Relaxed crystal structures

LaV2CP2 (P4/mmm), relaxed in r2SCAN:
{"group": "P4/mmm", "cell": {"a": 4.067, "c": 5.357}, "sites": [["La", "1a", 0, 0, 0], ["V", "2e", 0, 0.5, 0.5], ["P", "2h", 0.5, 0.5, 0.2308], ["C", "1b", 0, 0, 0.5]]}

NaV3N4 (P-3m1), relaxed in r2SCAN:
{"group": "P-3m1", "cell": {"a": 2.858, "c": 10.616}, "sites": [["Na", "1a", 0, 0, 0], ["V", "1b", 0, 0, 0.5], ["V", "2d", "1/3", "2/3", 0.7368], ["N", "2d", "1/3", "2/3", 0.1632], ["N", "2d", "1/3", "2/3", 0.3881]]}

ThV2Si2N (P4/mmm), relaxed in r2SCAN:
{"group": "P4/mmm", "cell": {"a": 4.063, "c": 5.405}, "sites": [["Th", "1a", 0, 0, 0], ["V", "2e", 0, 0.5, 0.5], ["Si", "2h", 0.5, 0.5, 0.2182], ["N", "1b", 0, 0, 0.5]]}

ThV2SiCP (P4/mmm), relaxed in r2SCAN:
{"group": "P4/mmm", "cell": {"a": 4.083, "c": 10.593}, "sites": [["Th", "1a", 0, 0, 0], ["Th", "1b", 0, 0, 0.5], ["V", "4i", 0, 0.5, 0.2552], ["Si", "2h", 0.5, 0.5, 0.1133], ["P", "2h", 0.5, 0.5, 0.3853], ["C", "2g", 0, 0, 0.253]]}

ScV2N (P4/nmm), relaxed in r2SCAN:
{"group": "P4/nmm", "origin": 2, "cell": {"a": 3.125, "c": 41.513}, "sites": [["N", "2c", 0.25, 0.25, 0.1923], ["Sc", "2c", 0.25, 0.25, 0.1357], ["N", "2c", 0.25, 0.25, 0.0823], ["Sc", "2c", 0.25, 0.25, 0.0271], ["N", "2c", 0.25, 0.25, 0.9726], ["Sc", "2c", 0.25, 0.25, 0.9186], ["N", "2c", 0.25, 0.25, 0.8628], ["Sc", "2c", 0.25, 0.25, 0.8102], ["V", "2c", 0.25, 0.25, 0.2402], ["V", "2c", 0.25, 0.25, 0.7273], ["V", "2c", 0.25, 0.25, 0.3081], ["V", "2c", 0.25, 0.25, 0.656], ["V", "2c", 0.25, 0.25, 0.3778], ["V", "2c", 0.25, 0.25, 0.5869], ["V", "2c", 0.25, 0.25, 0.4479], ["V", "2c", 0.25, 0.25, 0.5179]]}

PaV2Si2C (P4/mmm), relaxed in r2SCAN:
{"group": "P4/mmm", "cell": {"a": 4.055, "c": 5.207}, "sites": [["Pa", "1a", 0, 0, 0], ["V", "2e", 0, 0.5, 0.5], ["Si", "2h", 0.5, 0.5, 0.2239], ["C", "1b", 0, 0, 0.5]]}

PaV2Si2C (P4/mmm), relaxed in PBEsol:
{"group": "P4/mmm", "cell": {"a": 4.028, "c": 5.174}, "sites": [["Pa", "1a", 0, 0, 0], ["V", "2e", 0, 0.5, 0.5], ["Si", "2h", 0.5, 0.5, 0.2239], ["C", "1b", 0, 0, 0.5]]}

PaV2Ge2C (P4/mmm), relaxed in r2SCAN:
{"group": "P4/mmm", "cell": {"a": 4.087, "c": 5.355}, "sites": [["Pa", "1a", 0, 0, 0], ["V", "2e", 0, 0.5, 0.5], ["Ge", "2h", 0.5, 0.5, 0.2227], ["C", "1b", 0, 0, 0.5]]}

Sc6V7W2N5 (P4/nmm), relaxed in r2SCAN:
{"group": "P4/nmm", "origin": 2, "cell": {"a": 3.141, "c": 53.315}, "sites": [["N", "2c", 0.25, 0.25, 0.1928], ["Sc", "2c", 0.25, 0.25, 0.1476], ["N", "2c", 0.25, 0.25, 0.1065], ["Sc", "2c", 0.25, 0.25, 0.0633], ["N", "2c", 0.25, 0.25, 0.0213], ["Sc", "2c", 0.25, 0.25, 0.9789], ["N", "2c", 0.25, 0.25, 0.9361], ["Sc", "2c", 0.25, 0.25, 0.8946], ["N", "2c", 0.25, 0.25, 0.8507], ["Sc", "2c", 0.25, 0.25, 0.8105], ["Sc", "2c", 0.25, 0.25, 0.2347], ["W", "2c", 0.25, 0.25, 0.7305], ["V", "2c", 0.25, 0.25, 0.2948], ["V", "2c", 0.25, 0.25, 0.6764], ["V", "2c", 0.25, 0.25, 0.3507], ["V", "2c", 0.25, 0.25, 0.6232], ["V", "2c", 0.25, 0.25, 0.4042], ["W", "2c", 0.25, 0.25, 0.5682], ["V", "2c", 0.25, 0.25, 0.4596], ["V", "2c", 0.25, 0.25, 0.5132]]}

PaV2Si2C (I4/mmm), relaxed in r2SCAN:
{"group": "I4/mmm", "cell": {"a": 3.654, "c": 13.639}, "sites": [["Pa", "2a", 0, 0, 0], ["V", "4d", 0, 0.5, 0.25], ["Si", "4e", 0, 0, 0.3687], ["C", "2b", 0, 0, 0.5]]}

PaV2Si2C (I4/mmm), relaxed in r2SCAN:
{"group": "I4/mmm", "cell": {"a": 3.545, "c": 15.247}, "sites": [["Pa", "2a", 0, 0, 0], ["Si", "4d", 0, 0.5, 0.25], ["V", "4e", 0, 0, 0.3697], ["C", "2b", 0, 0, 0.5]]}
